Relaxed structures: Pm-3m SrHg(110) on Pnma CaSnO3(001)

2 cells of SrHg(110) on 1 of CaSnO3(001), with [1-10] along [100]; the film is strained by +1.8% and −0.1% in the plane and −0.2% along its normal. The learned potential PET-MAD placed the film on the substrate, for up to three pairs of terminations. DFT then relaxed up to 6 Å on each side of the interface, with the rest of the substrate held and the rest of the film rigid, and the same atoms of each slab alone.

The interface (14 Ca, 10 Hg, 42 O, 14 Sn and 10 Sr atoms), relaxed in r2SCAN+rVV10:
90
Lattice="5.6828 0 0 0 7.8854 0 0 0 44.8" pbc="T T F"
O 1.856 0.077 6.71
O 1.857 3.865 6.711
O 5.346 5.914 6.925
Ca 2.968 5.916 7.191
Ca 2.935 1.973 7.46
O 5.314 1.972 7.721
Sn 0.146 4.022 7.655
Sn 0.145 7.806 7.652
O 3.999 4.301 8.638
O 4.001 7.527 8.638
O 1.009 4.285 9.45
O 1.01 7.541 9.449
O 2.567 1.97 9.732
Sn 2.828 3.944 10.324
Ca 5.336 5.914 10.337
Sn 2.829 7.883 10.324
Ca 0.265 1.972 10.419
O 3.052 5.915 10.898
O 4.504 0.44 11.45
O 4.503 3.503 11.451
O 1.7 0.425 12.018
O 1.7 3.517 12.018
O 0.218 5.914 12.535
Ca 3.147 1.971 13.028
Sn 0 0 13.105
Sn 0 3.943 13.105
Ca 2.535 5.914 13.182
O 5.465 1.971 13.675
O 3.982 4.368 14.192
O 3.982 7.46 14.192
O 1.141 4.368 14.773
O 1.141 7.46 14.773
O 2.624 1.971 15.29
Ca 5.377 5.914 15.783
Sn 2.841 0 15.86
Ca 0.306 1.971 15.937
Sn 2.841 3.943 15.86
O 3.059 5.914 16.43
O 4.542 0.425 16.947
O 4.542 3.517 16.947
O 1.7 0.425 17.528
O 1.7 3.517 17.528
O 0.218 5.914 18.045
Ca 3.147 1.971 18.538
Sn 0 0 18.615
Sn 0 3.943 18.615
Ca 2.535 5.914 18.692
O 5.465 1.971 19.185
O 3.982 4.368 19.702
O 3.982 7.46 19.702
O 1.14 4.381 20.268
O 1.14 7.448 20.268
O 2.619 1.972 20.821
Sn 2.833 3.949 21.35
Ca 5.383 5.915 21.304
Sn 2.833 7.88 21.349
Ca 0.273 1.972 21.5
O 3.049 5.915 21.902
O 4.514 0.393 22.487
O 4.514 3.551 22.486
O 1.663 0.398 23.014
O 1.664 3.546 23.015
O 0.184 5.915 23.561
Ca 3.127 1.97 23.822
Ca 2.583 5.917 24.09
Sn 5.656 3.969 24.231
Sn 5.657 7.862 24.234
O 5.347 1.974 24.614
O 3.829 4.205 25.311
O 3.824 7.631 25.308
Sr 4.443 1.98 26.827
Hg 1.59 0.037 26.882
Hg 1.591 3.923 26.883
Sr 4.533 5.921 26.856
Hg 4.363 0.018 29.679
Sr 1.596 1.981 29.655
Hg 4.361 3.945 29.678
Sr 1.607 5.925 29.675
Hg 1.613 0.011 32.383
Sr 4.454 1.982 32.383
Hg 1.613 3.953 32.383
Sr 4.454 5.925 32.383
Sr 1.613 1.981 35.134
Sr 1.613 5.924 35.134
Hg 4.452 0.012 35.208
Hg 4.452 3.955 35.208
Hg 1.609 0.006 37.825
Hg 1.609 3.949 37.825
Sr 4.455 1.98 37.962
Sr 4.455 5.923 37.962

The strained slab of Pm-3m SrHg(110) alone (10 Hg and 10 Sr atoms), relaxed in r2SCAN+rVV10:
20
Lattice="5.6828 0 0 0 7.8854 0 0 0 25.6" pbc="T T F"
Sr 4.428 1.988 7.291
Sr 4.428 5.931 7.291
Hg 1.586 0.017 7.513
Hg 1.586 3.959 7.513
Hg 4.427 0.017 10.002
Hg 4.427 3.96 10.002
Sr 1.586 1.988 10.118
Sr 1.586 5.931 10.118
Hg 1.586 0.017 12.799
Sr 4.427 1.988 12.799
Hg 1.586 3.96 12.799
Sr 4.427 5.931 12.799
Sr 1.586 1.988 15.55
Sr 1.586 5.93 15.55
Hg 4.425 0.018 15.624
Hg 4.425 3.961 15.624
Hg 1.582 0.013 18.241
Hg 1.582 3.956 18.241
Sr 4.428 1.986 18.378
Sr 4.428 5.929 18.378
